Relaxed structures from a DFT study of the reaction N-H* + SiH2I2 → N-SiHI2* + H2 (first ligand exchange) on β-Si3N4(0001) with 6.0 NH2 and 6.0 NH per nm²

They can include metastable forms, forms that only their symmetry keeps from distorting, and reference structures, such as a clean host or a free molecule. Many lattices were held, and may come from another functional. Learned potentials proposed many of the starting structures, and made any amorphous part.

A slab (45 H, 2 I, 69 N and 46 Si atoms), relaxed in r2SCAN+rVV10 with the first 60 atoms held:
162
Lattice="13.1581 0 0 -6.5791 11.3953 0 0 0 27.5" pbc="T T F"
H 10.907 0.976 6
H 6.859 1.361 6
H 1.971 1.461 6
H 4.328 4.775 6
H 0.28 5.159 6
H 8.55 5.26 6
H -2.251 8.573 6
H 6.859 8.958 6
H 1.971 9.058 6
H 4.546 1.866 6.36
H -0.657 2.727 6.36
H 9.269 3.005 6.359
H -2.033 5.664 6.36
H 5.922 6.525 6.36
H 2.689 6.803 6.359
H 4.546 9.463 6.36
H -0.657 10.323 6.36
H -3.89 10.602 6.359
N 8.772 0 7.197
Si 10.487 0.212 7.197
Si 7.731 1.379 7.197
Si 1.52 2.207 7.197
N -0.203 2.392 7.197
N 4.609 2.426 7.197
N 8.752 2.779 7.197
N 2.193 3.798 7.197
Si 3.908 4.011 7.197
Si 1.152 5.177 7.197
Si 8.099 6.006 7.197
N -1.97 6.225 7.197
N 6.376 6.191 7.197
N 2.173 6.577 7.197
N -4.386 7.597 7.197
Si -2.672 7.809 7.197
Si 7.731 8.975 7.197
Si 1.52 9.804 7.197
N -0.203 9.989 7.197
N 4.609 10.023 7.197
N -4.406 10.375 7.197
N 4.386 0 8.649
N 10.985 1.02 8.649
N 1.97 1.372 8.649
N 6.783 1.406 8.649
Si 5.059 1.591 8.649
Si -1.152 2.42 8.649
Si 9.251 3.586 8.649
N -2.193 3.799 8.649
N 4.406 4.818 8.649
N 0.203 5.205 8.649
N 8.549 5.171 8.649
Si -1.52 5.389 8.649
Si 5.427 6.218 8.649
Si 2.672 7.384 8.649
N 4.386 7.597 8.649
N -2.173 8.617 8.649
N 1.97 8.969 8.649
N 6.782 9.003 8.649
Si 5.059 9.188 8.649
Si -1.152 10.017 8.649
Si -3.908 11.183 8.649
Si 10.493 0.201 10.104
Si 7.738 1.391 10.103
Si 1.504 2.208 10.102
N -0.22 2.39 10.095
N 4.618 2.414 10.093
N 8.762 2.79 10.094
N 2.192 3.799 10.13
Si 3.913 3.998 10.1
Si 1.159 5.189 10.101
Si 8.087 6.007 10.101
N -1.961 6.212 10.093
N 6.362 6.19 10.093
N 2.183 6.59 10.094
N -4.385 7.597 10.13
Si -2.664 7.797 10.101
Si 7.739 8.987 10.101
Si 1.504 9.803 10.101
N -0.219 9.989 10.093
N 4.616 10.009 10.096
N -4.4 10.39 10.093
N 2.192 11.393 10.138
N 4.382 0.004 11.639
N 10.989 1 11.56
N 1.949 1.377 11.555
N 6.796 1.423 11.557
Si 5.075 1.588 11.554
Si -1.164 2.408 11.558
Si 9.249 3.602 11.555
N -2.191 3.799 11.644
N 4.412 4.801 11.554
N 0.217 5.227 11.556
N 8.532 5.173 11.554
Si -1.504 5.387 11.556
Si 5.422 6.204 11.555
Si 2.675 7.396 11.552
N 4.39 7.596 11.647
N -2.167 8.601 11.554
N 1.945 8.966 11.561
N 6.797 9.017 11.554
Si 5.079 9.184 11.555
Si -1.171 10.01 11.55
Si -3.916 11.201 11.555
N -0.158 2.426 12.937
N 4.56 2.449 12.936
N 8.761 2.723 12.935
N 6.426 6.217 12.936
N -2.016 6.254 12.935
N 2.201 6.515 12.948
N -0.166 10.042 12.929
N 4.556 10.05 12.933
N -4.404 10.324 12.936
Si 10.477 0.231 13.028
Si 7.72 1.372 13.024
Si 1.536 2.21 13.019
Si 3.899 4.02 13.015
Si 1.143 5.158 13.02
Si 8.121 6.006 13.018
Si -2.68 7.826 13.019
Si 7.728 8.961 13.018
Si 1.521 9.826 13.003
N 8.769 0.002 13.198
N 2.195 3.8 13.174
N -4.384 7.596 13.174
H 4.134 1.816 13.616
H 9.515 2.679 13.622
H -0.496 3.105 13.622
H -2.427 5.621 13.624
H 3.008 6.369 13.564
H 6.089 6.902 13.614
H -3.646 10.277 13.62
H -0.508 10.719 13.612
H 4.249 9.417 13.667
H 1.909 7.891 14.198
N 10.919 1.132 14.429
N 6.713 1.313 14.422
N 2.103 1.38 14.422
N 4.331 4.94 14.412
N 0.142 5.096 14.422
N 8.685 5.176 14.422
N -2.241 8.734 14.419
N 1.956 8.899 14.412
N 6.729 8.883 14.421
H 11.902 1.346 14.542
H 6.037 2.057 14.537
H 5.309 5.159 14.549
H 1.797 0.425 14.555
H 8.378 4.223 14.565
H -0.514 5.855 14.55
H -1.257 8.925 14.556
H 6.094 9.644 14.615
H 10.522 0.785 15.293
H 7.197 1.111 15.287
H 2.038 1.911 15.281
H 3.89 4.646 15.273
H 0.65 4.923 15.28
H 8.649 5.711 15.279
H -2.659 8.406 15.281
H 7.201 8.586 15.265
Si 1.907 9.363 16.021
H 1.364 10.719 16.217
I 4.122 9.415 17.121
I 0.508 7.82 17.336

A slab (45 H, 2 I, 69 N and 46 Si atoms), relaxed in r2SCAN+rVV10 with the first 60 atoms held:
162
Lattice="13.1581 0 0 -6.5791 11.3953 0 0 0 27.5" pbc="T T F"
H 10.907 0.976 6
H 6.859 1.361 6
H 1.971 1.461 6
H 4.328 4.775 6
H 0.28 5.159 6
H 8.55 5.26 6
H -2.251 8.573 6
H 6.859 8.958 6
H 1.971 9.058 6
H 4.546 1.866 6.36
H -0.657 2.727 6.36
H 9.269 3.005 6.359
H -2.033 5.664 6.36
H 5.922 6.525 6.36
H 2.689 6.803 6.359
H 4.546 9.463 6.36
H -0.657 10.323 6.36
H -3.89 10.602 6.359
N 8.772 0 7.197
Si 10.487 0.212 7.197
Si 7.731 1.379 7.197
Si 1.52 2.207 7.197
N -0.203 2.392 7.197
N 4.609 2.426 7.197
N 8.752 2.779 7.197
N 2.193 3.798 7.197
Si 3.908 4.011 7.197
Si 1.152 5.177 7.197
Si 8.099 6.006 7.197
N -1.97 6.225 7.197
N 6.376 6.191 7.197
N 2.173 6.577 7.197
N -4.386 7.597 7.197
Si -2.672 7.809 7.197
Si 7.731 8.975 7.197
Si 1.52 9.804 7.197
N -0.203 9.989 7.197
N 4.609 10.023 7.197
N -4.406 10.375 7.197
N 4.386 0 8.649
N 10.985 1.02 8.649
N 1.97 1.372 8.649
N 6.783 1.406 8.649
Si 5.059 1.591 8.649
Si -1.152 2.42 8.649
Si 9.251 3.586 8.649
N -2.193 3.799 8.649
N 4.406 4.818 8.649
N 0.203 5.205 8.649
N 8.549 5.171 8.649
Si -1.52 5.389 8.649
Si 5.427 6.218 8.649
Si 2.672 7.384 8.649
N 4.386 7.597 8.649
N -2.173 8.617 8.649
N 1.97 8.969 8.649
N 6.782 9.003 8.649
Si 5.059 9.188 8.649
Si -1.152 10.017 8.649
Si -3.908 11.183 8.649
Si 10.493 0.201 10.103
Si 7.738 1.391 10.103
Si 1.505 2.208 10.102
N -0.22 2.391 10.095
N 4.619 2.413 10.094
N 8.761 2.791 10.093
N 2.192 3.799 10.13
Si 3.914 3.997 10.1
Si 1.158 5.188 10.102
Si 8.086 6.007 10.101
N -1.961 6.212 10.094
N 6.361 6.191 10.093
N 2.181 6.591 10.094
N -4.385 7.597 10.129
Si -2.665 7.797 10.102
Si 7.74 8.987 10.101
Si 1.504 9.804 10.1
N -0.219 9.988 10.094
N 4.616 10.01 10.095
N -4.4 10.39 10.094
N 2.193 11.393 10.137
N 4.383 0.001 11.642
N 10.989 1.001 11.558
N 1.95 1.378 11.555
N 6.797 1.419 11.557
Si 5.077 1.585 11.555
Si -1.163 2.409 11.558
Si 9.247 3.602 11.555
N -2.192 3.799 11.646
N 4.411 4.801 11.552
N 0.217 5.227 11.559
N 8.531 5.174 11.554
Si -1.506 5.388 11.557
Si 5.419 6.204 11.555
Si 2.674 7.398 11.551
N 4.39 7.598 11.647
N -2.168 8.599 11.555
N 1.947 8.97 11.559
N 6.796 9.017 11.554
Si 5.079 9.185 11.553
Si -1.169 10.007 11.553
Si -3.915 11.2 11.556
N -0.155 2.427 12.936
N 4.563 2.449 12.933
N 8.755 2.725 12.934
N 6.424 6.217 12.935
N -2.019 6.253 12.937
N 2.198 6.517 12.945
N -0.164 10.03 12.934
N 4.56 10.055 12.932
N -4.408 10.324 12.937
Si 10.477 0.234 13.026
Si 7.717 1.372 13.029
Si 1.539 2.211 13.02
Si 3.902 4.019 13.015
Si 1.145 5.159 13.021
Si 8.118 6.006 13.018
Si -2.684 7.826 13.021
Si 7.724 8.961 13.019
Si 1.524 9.827 13.003
N 8.77 0.002 13.203
N 2.196 3.801 13.175
N 8.769 7.596 13.176
H 4.15 1.817 13.621
H 9.506 2.69 13.624
H -0.494 3.103 13.622
H -2.435 5.62 13.622
H 3.001 6.386 13.571
H 6.081 6.892 13.619
H 4.236 9.413 13.65
H -3.65 10.277 13.62
H -0.509 10.702 13.621
H 1.837 7.889 14.191
N 10.924 1.141 14.42
N 6.717 1.306 14.423
N 2.105 1.383 14.424
N 4.335 4.932 14.408
N 0.151 5.112 14.429
N 8.679 5.176 14.424
N -2.254 8.733 14.421
N 1.983 8.89 14.397
N 6.724 8.889 14.428
H -0.525 5.856 14.542
H 1.799 0.43 14.567
H 11.901 1.362 14.554
H 6.041 2.04 14.577
H 8.36 4.228 14.571
H 5.307 5.156 14.568
H -1.281 8.952 14.582
H 6.111 9.672 14.613
H 10.474 0.87 15.283
H 7.144 0.992 15.283
H 2.066 1.92 15.28
H 3.852 4.698 15.265
H 0.657 4.949 15.291
H 8.641 5.716 15.278
H -2.7 8.435 15.279
H 7.216 8.609 15.267
Si 2.198 9.312 16.003
H 3.081 10.479 16.186
I 3.218 7.416 17.187
I 0.135 9.917 17.236

A slab (45 H, 2 I, 69 N and 46 Si atoms), relaxed in r2SCAN+rVV10 with the first 60 atoms held:
162
Lattice="13.1581 0 0 -6.5791 11.3953 0 0 0 27.5" pbc="T T F"
H 10.907 0.976 6
H 6.859 1.361 6
H 1.971 1.461 6
H 4.328 4.775 6
H 0.28 5.159 6
H 8.55 5.26 6
H -2.251 8.573 6
H 6.859 8.958 6
H 1.971 9.058 6
H 4.546 1.866 6.36
H -0.657 2.727 6.36
H 9.269 3.005 6.359
H -2.033 5.664 6.36
H 5.922 6.525 6.36
H 2.689 6.803 6.359
H 4.546 9.463 6.36
H -0.657 10.323 6.36
H -3.89 10.602 6.359
N 8.772 0 7.197
Si 10.487 0.212 7.197
Si 7.731 1.379 7.197
Si 1.52 2.207 7.197
N -0.203 2.392 7.197
N 4.609 2.426 7.197
N 8.752 2.779 7.197
N 2.193 3.798 7.197
Si 3.908 4.011 7.197
Si 1.152 5.177 7.197
Si 8.099 6.006 7.197
N -1.97 6.225 7.197
N 6.376 6.191 7.197
N 2.173 6.577 7.197
N -4.386 7.597 7.197
Si -2.672 7.809 7.197
Si 7.731 8.975 7.197
Si 1.52 9.804 7.197
N -0.203 9.989 7.197
N 4.609 10.023 7.197
N -4.406 10.375 7.197
N 4.386 0 8.649
N 10.985 1.02 8.649
N 1.97 1.372 8.649
N 6.783 1.406 8.649
Si 5.059 1.591 8.649
Si -1.152 2.42 8.649
Si 9.251 3.586 8.649
N -2.193 3.799 8.649
N 4.406 4.818 8.649
N 0.203 5.205 8.649
N 8.549 5.171 8.649
Si -1.52 5.389 8.649
Si 5.427 6.218 8.649
Si 2.672 7.384 8.649
N 4.386 7.597 8.649
N -2.173 8.617 8.649
N 1.97 8.969 8.649
N 6.782 9.003 8.649
Si 5.059 9.188 8.649
Si -1.152 10.017 8.649
Si -3.908 11.183 8.649
Si 10.493 0.201 10.102
Si 7.738 1.391 10.103
Si 1.505 2.208 10.101
N -0.22 2.392 10.094
N 4.619 2.413 10.094
N 8.761 2.791 10.094
N 2.192 3.799 10.13
Si 3.914 3.998 10.101
Si 1.158 5.189 10.102
Si 8.086 6.007 10.101
N -1.961 6.212 10.094
N 6.361 6.19 10.093
N 2.182 6.591 10.095
N -4.386 7.597 10.128
Si -2.665 7.797 10.101
Si 7.739 8.987 10.101
Si 1.504 9.804 10.1
N -0.219 9.988 10.094
N 4.616 10.01 10.094
N -4.4 10.39 10.093
N 2.192 11.393 10.135
N 4.383 0.002 11.642
N 10.99 1.002 11.556
N 1.951 1.378 11.555
N 6.796 1.42 11.558
Si 5.076 1.586 11.556
Si -1.163 2.41 11.557
Si 9.246 3.603 11.556
N -2.193 3.8 11.647
N 4.411 4.801 11.554
N 0.217 5.226 11.558
N 8.531 5.174 11.554
Si -1.505 5.388 11.557
Si 5.42 6.204 11.555
Si 2.674 7.398 11.553
N 4.389 7.597 11.648
N -2.17 8.6 11.553
N 1.948 8.97 11.559
N 6.796 9.017 11.554
Si 5.079 9.184 11.552
Si -1.17 10.007 11.552
Si -3.915 11.2 11.555
N -0.155 2.426 12.936
N 4.566 2.45 12.937
N 8.753 2.726 12.937
N 6.423 6.216 12.937
N -2.017 6.255 12.936
N 2.195 6.52 12.949
N -0.164 10.028 12.932
N 4.56 10.054 12.931
N -4.408 10.325 12.936
Si 10.478 0.233 13.023
Si 7.718 1.371 13.027
Si 1.539 2.211 13.019
Si 3.902 4.019 13.017
Si 1.145 5.159 13.021
Si 8.118 6.007 13.018
Si -2.684 7.827 13.019
Si 7.724 8.962 13.019
Si 1.523 9.828 13.001
N 8.771 0.004 13.192
N 2.196 3.801 13.175
N 8.769 7.597 13.174
H 4.147 1.817 13.621
H 9.507 2.689 13.624
H -0.494 3.104 13.62
H -2.431 5.623 13.623
H 2.998 6.387 13.574
H 6.083 6.898 13.618
H 4.231 9.412 13.647
H -3.65 10.277 13.619
H -0.513 10.692 13.625
H 1.852 7.906 14.221
N 10.926 1.138 14.419
N 6.723 1.293 14.43
N 2.106 1.383 14.423
N 4.333 4.936 14.411
N 0.146 5.103 14.426
N 8.682 5.178 14.423
N -2.258 8.736 14.419
N 1.982 8.911 14.409
N 6.722 8.888 14.422
H 11.904 1.355 14.549
H 1.802 0.429 14.565
H 6.046 2.028 14.585
H 8.365 4.229 14.572
H 5.305 5.163 14.561
H -0.522 5.852 14.552
H -1.282 8.935 14.589
H 6.09 9.654 14.605
H 10.483 0.858 15.283
H 7.18 1.014 15.288
H 2.066 1.919 15.28
H 3.864 4.687 15.271
H 0.644 4.912 15.286
H 8.65 5.718 15.278
H -2.713 8.44 15.272
H 7.189 8.593 15.27
Si 2.184 9.374 16.007
H 2.726 10.738 16.135
I 3.754 7.838 17.108
I 0.113 9.406 17.36

A slab (45 H, 2 I, 69 N and 46 Si atoms), relaxed in r2SCAN+rVV10 with the first 60 atoms held:
162
Lattice="13.1581 0 0 -6.5791 11.3953 0 0 0 27.5" pbc="T T F"
H 10.907 0.976 6
H 6.859 1.361 6
H 1.971 1.461 6
H 4.328 4.775 6
H 0.28 5.159 6
H 8.55 5.26 6
H -2.251 8.573 6
H 6.859 8.958 6
H 1.971 9.058 6
H 4.546 1.866 6.36
H -0.657 2.727 6.36
H 9.268 3.005 6.359
H -2.033 5.664 6.36
H 5.922 6.525 6.36
H 2.69 6.803 6.359
H 4.546 9.463 6.36
H -0.657 10.323 6.36
H -3.89 10.602 6.359
N 8.772 0 7.197
Si 10.487 0.212 7.197
Si 7.731 1.378 7.197
Si 1.52 2.207 7.197
N -0.203 2.392 7.197
N 4.609 2.426 7.197
N 8.752 2.779 7.197
N 2.193 3.798 7.197
Si 3.908 4.011 7.197
Si 1.152 5.177 7.197
Si 8.099 6.006 7.197
N -1.97 6.225 7.197
N 6.376 6.19 7.197
N 2.173 6.577 7.197
N -4.386 7.597 7.197
Si -2.672 7.809 7.197
Si 7.731 8.975 7.197
Si 1.52 9.804 7.197
N -0.203 9.989 7.197
N 4.609 10.023 7.197
N -4.406 10.375 7.197
N 4.386 0 8.649
N 10.985 1.02 8.649
N 1.97 1.372 8.649
N 6.782 1.406 8.649
Si 5.059 1.591 8.649
Si -1.152 2.42 8.649
Si 9.251 3.586 8.649
N -2.193 3.798 8.649
N 4.406 4.818 8.649
N 0.203 5.205 8.649
N 8.549 5.171 8.649
Si -1.52 5.39 8.649
Si 5.427 6.218 8.649
Si 2.672 7.384 8.649
N 4.386 7.597 8.649
N -2.173 8.617 8.649
N 1.97 8.969 8.649
N 6.782 9.003 8.649
Si 5.059 9.188 8.649
Si -1.152 10.017 8.649
Si -3.908 11.183 8.649
Si 10.493 0.201 10.103
Si 7.738 1.391 10.103
Si 1.505 2.207 10.102
N -0.22 2.391 10.095
N 4.618 2.413 10.094
N 8.761 2.791 10.094
N 2.192 3.799 10.13
Si 3.914 3.997 10.101
Si 1.158 5.188 10.102
Si 8.086 6.007 10.102
N -1.961 6.212 10.094
N 6.361 6.191 10.093
N 2.181 6.591 10.094
N -4.386 7.597 10.13
Si -2.665 7.798 10.102
Si 7.739 8.988 10.101
Si 1.504 9.804 10.1
N -0.219 9.988 10.095
N 4.616 10.01 10.095
N -4.4 10.39 10.094
N 2.193 11.394 10.137
N 4.384 0.001 11.643
N 10.988 1.002 11.558
N 1.95 1.377 11.555
N 6.798 1.419 11.557
Si 5.077 1.585 11.555
Si -1.164 2.409 11.557
Si 9.247 3.603 11.555
N -2.193 3.8 11.646
N 4.41 4.802 11.552
N 0.216 5.226 11.558
N 8.531 5.175 11.554
Si -1.506 5.388 11.557
Si 5.419 6.204 11.555
Si 2.673 7.398 11.552
N 4.389 7.598 11.649
N -2.168 8.599 11.556
N 1.948 8.97 11.559
N 6.796 9.017 11.555
Si 5.079 9.185 11.553
Si -1.169 10.006 11.554
Si -3.915 11.2 11.556
N -0.155 2.426 12.936
N 4.562 2.45 12.933
N 8.755 2.725 12.934
N 6.423 6.218 12.935
N -2.018 6.253 12.937
N 2.195 6.516 12.945
N -0.163 10.028 12.935
N 4.56 10.056 12.932
N -4.408 10.325 12.938
Si 10.477 0.236 13.026
Si 7.717 1.373 13.03
Si 1.539 2.21 13.019
Si 3.901 4.019 13.015
Si 1.144 5.158 13.02
Si 8.118 6.007 13.019
Si -2.683 7.826 13.022
Si 7.724 8.961 13.02
Si 1.525 9.826 13.003
N 8.77 0.003 13.206
N 2.196 3.801 13.175
N 8.77 7.597 13.178
H 4.149 1.818 13.62
H 9.507 2.691 13.623
H -0.495 3.103 13.621
H -2.434 5.62 13.622
H 2.996 6.388 13.572
H 6.079 6.892 13.62
H 4.233 9.414 13.647
H -3.648 10.276 13.62
H -0.508 10.7 13.623
H 1.832 7.889 14.199
N 10.923 1.145 14.419
N 6.715 1.311 14.422
N 2.104 1.383 14.424
N 4.335 4.932 14.408
N 0.147 5.105 14.427
N 8.678 5.176 14.425
N -2.252 8.732 14.424
N 1.987 8.889 14.396
N 6.719 8.893 14.426
H -0.524 5.852 14.548
H 1.8 0.429 14.565
H 11.9 1.363 14.556
H 6.04 2.045 14.575
H 8.36 4.228 14.572
H 5.307 5.154 14.569
H -1.278 8.947 14.588
H 6.104 9.676 14.601
H 10.467 0.881 15.281
H 7.133 0.986 15.283
H 2.061 1.919 15.28
H 3.85 4.702 15.264
H 0.651 4.927 15.287
H 8.644 5.715 15.279
H -2.704 8.439 15.28
H 7.2 8.616 15.272
Si 2.243 9.316 15.995
H 3.172 10.45 16.159
I 3.217 7.401 17.183
I 0.213 10.002 17.241

A slab (45 H, 2 I, 69 N and 46 Si atoms), relaxed in r2SCAN+rVV10 with the first 60 atoms held:
162
Lattice="13.1581 0 0 -6.5791 11.3953 0 0 0 27.5" pbc="T T F"
H 10.907 0.976 6
H 6.859 1.361 6
H 1.971 1.461 6
H 4.328 4.775 6
H 0.28 5.159 6
H 8.55 5.26 6
H -2.251 8.573 6
H 6.859 8.958 6
H 1.971 9.058 6
H 4.546 1.866 6.36
H -0.657 2.727 6.36
H 9.268 3.005 6.359
H -2.033 5.664 6.36
H 5.922 6.525 6.36
H 2.69 6.803 6.359
H 4.546 9.463 6.36
H -0.657 10.323 6.36
H -3.89 10.602 6.359
N 8.772 0 7.197
Si 10.487 0.212 7.197
Si 7.731 1.378 7.197
Si 1.52 2.207 7.197
N -0.203 2.392 7.197
N 4.609 2.426 7.197
N 8.752 2.779 7.197
N 2.193 3.798 7.197
Si 3.908 4.011 7.197
Si 1.152 5.177 7.197
Si 8.099 6.006 7.197
N -1.97 6.225 7.197
N 6.376 6.19 7.197
N 2.173 6.577 7.197
N -4.386 7.597 7.197
Si -2.672 7.809 7.197
Si 7.731 8.975 7.197
Si 1.52 9.804 7.197
N -0.203 9.989 7.197
N 4.609 10.023 7.197
N -4.406 10.375 7.197
N 4.386 0 8.649
N 10.985 1.02 8.649
N 1.97 1.372 8.649
N 6.782 1.406 8.649
Si 5.059 1.591 8.649
Si -1.152 2.42 8.649
Si 9.251 3.586 8.649
N -2.193 3.798 8.649
N 4.406 4.818 8.649
N 0.203 5.205 8.649
N 8.549 5.171 8.649
Si -1.52 5.39 8.649
Si 5.427 6.218 8.649
Si 2.672 7.384 8.649
N 4.386 7.597 8.649
N -2.173 8.617 8.649
N 1.97 8.969 8.649
N 6.782 9.003 8.649
Si 5.059 9.188 8.649
Si -1.152 10.017 8.649
Si -3.908 11.183 8.649
Si 10.493 0.201 10.104
Si 7.738 1.391 10.103
Si 1.504 2.208 10.102
N -0.221 2.39 10.095
N 4.618 2.414 10.094
N 8.762 2.79 10.094
N 2.192 3.799 10.13
Si 3.913 3.998 10.101
Si 1.158 5.189 10.102
Si 8.087 6.007 10.102
N -1.961 6.212 10.094
N 6.361 6.19 10.093
N 2.183 6.59 10.094
N -4.385 7.597 10.129
Si -2.665 7.798 10.102
Si 7.739 8.987 10.101
Si 1.504 9.803 10.101
N -0.219 9.989 10.094
N 4.616 10.009 10.096
N -4.4 10.39 10.094
N 2.192 11.393 10.138
N 4.381 0.004 11.64
N 10.988 1 11.56
N 1.949 1.378 11.556
N 6.795 1.423 11.557
Si 5.075 1.588 11.555
Si -1.164 2.408 11.558
Si 9.249 3.602 11.555
N -2.191 3.799 11.645
N 4.411 4.801 11.554
N 0.217 5.227 11.556
N 8.532 5.173 11.554
Si -1.505 5.388 11.556
Si 5.421 6.204 11.555
Si 2.675 7.396 11.552
N 4.39 7.596 11.647
N -2.167 8.601 11.554
N 1.945 8.966 11.561
N 6.797 9.017 11.555
Si 5.079 9.184 11.555
Si -1.171 10.01 11.551
Si -3.916 11.201 11.555
N -0.158 2.426 12.938
N 4.56 2.45 12.937
N 8.76 2.723 12.935
N 6.425 6.217 12.936
N -2.015 6.254 12.935
N 2.2 6.516 12.948
N -0.166 10.041 12.929
N 4.556 10.05 12.933
N -4.404 10.325 12.937
Si 10.477 0.231 13.028
Si 7.72 1.372 13.024
Si 1.535 2.21 13.02
Si 3.899 4.02 13.015
Si 1.143 5.158 13.019
Si 8.121 6.006 13.019
Si -2.68 7.826 13.019
Si 7.728 8.961 13.018
Si 1.521 9.826 13.003
N 8.769 0.002 13.197
N 2.194 3.8 13.174
N -4.385 7.597 13.174
H 4.135 1.817 13.617
H 9.515 2.679 13.622
H -0.498 3.103 13.623
H -2.424 5.622 13.625
H 3.008 6.369 13.564
H 6.088 6.902 13.614
H -3.646 10.277 13.62
H -0.509 10.717 13.614
H 4.25 9.418 13.668
H 1.909 7.892 14.198
N 10.918 1.132 14.429
N 6.714 1.313 14.423
N 2.102 1.381 14.423
N 4.33 4.941 14.412
N 0.143 5.097 14.422
N 8.683 5.176 14.423
N -2.242 8.733 14.421
N 1.957 8.9 14.412
N 6.729 8.883 14.421
H 11.9 1.341 14.548
H 6.039 2.057 14.54
H 1.797 0.426 14.556
H 8.376 4.224 14.565
H 5.308 5.159 14.551
H -0.51 5.858 14.555
H -1.259 8.919 14.562
H 6.095 9.645 14.616
H 10.515 0.788 15.292
H 7.198 1.108 15.287
H 2.039 1.912 15.282
H 3.886 4.649 15.273
H 0.651 4.919 15.28
H 8.645 5.711 15.28
H -2.667 8.406 15.28
H 7.201 8.586 15.265
Si 1.907 9.363 16.022
H 1.362 10.717 16.218
I 4.122 9.421 17.121
I 0.509 7.814 17.331
